CsAgCdTe2 (I-4m2)

The starting structure is a guess, made by putting other elements into another crystal's structure, and relaxing or resizing it with learned potentials.

How was it computed?
Structure relaxed by r2SCAN in the program VASP. Relaxed separately: the hybrid HSE06 (VASP), PBEsol (VASP) and the machine-learned potential PET-OMAD-S.

Computing times, on virtual CPUs of a shared Intel Xeon server
Method | k-points | One run
r2SCAN (VASP) | 6×6×6 | not given
r2SCAN (GPAW) | 6×6×6 | 2.6 min on 8 CPUs
PBEsol (VASP) | 6×6×6 | not given
OFR2 (VASP) | 6×6×6 | not given
HSE06 (VASP) | 4×4×4 | not given
N12-SX (VASP) | 3×3×3 | not given
PET-OMAD-S | n/a | under 1 s on 1 CPU
One run is the wall time to compute the 5-atom cell from scratch, at fixed geometry with those k-points, plus any analysis of its bands, orbitals and charges, which differs between methods. Semilocal runs correct the energies, forces and stresses of HSE06 (VASP) for a coarse k-mesh, and a single run's time leaves them out.

Spin-orbit coupling is left out of the properties listed below, though the crystal holds Te. The HSE06 k-mesh is coarse, which can put its gap about 0.05 eV off.

Where are the atoms?
Tetragonal, I-4m2 (No. 119), with a = 4.637 Å, c = 16.002 Å
Ag 2d (1/2, 0, 1/4)
Cd 2c (0, 1/2, 1/4)
Te 4e (0, 0, 0.3596)
Cs 2a (0, 0, 0)

What does the calculation predict?
Property | Method and value
Band gap (eV) | r2SCAN gives 1.41, HSE06 gives 1.77, PBEsol gives 0.98
Formation energy (eV/atom) | r2SCAN gives −0.734, HSE06 gives −0.732, PBEsol gives −0.572, PET-OMAD-S gives −0.566
Volume per atom (Å³) | r2SCAN gives 34.40, HSE06 gives 34.70, PBEsol gives 32.32, PET-OMAD-S gives 32.28
Bulk modulus (GPa) | PBEsol gives 24, PET-OMAD-S gives 22
Harmonic-mean electron mass (m_e) | r2SCAN gives 0.194, PBEsol gives 0.142
Harmonic-mean hole mass (m_e) | r2SCAN gives 0.48, PBEsol gives 0.35
Shear modulus (GPa) | PBEsol gives 7, PET-OMAD-S gives 9

In r2SCAN the gap is direct; the valence edge is mainly Te p and Ag d; the conduction edge is mainly Cd s and Te s.

What is known of its stability?
At 0 K, PBEsol finds no imaginary vibration at the zone centre.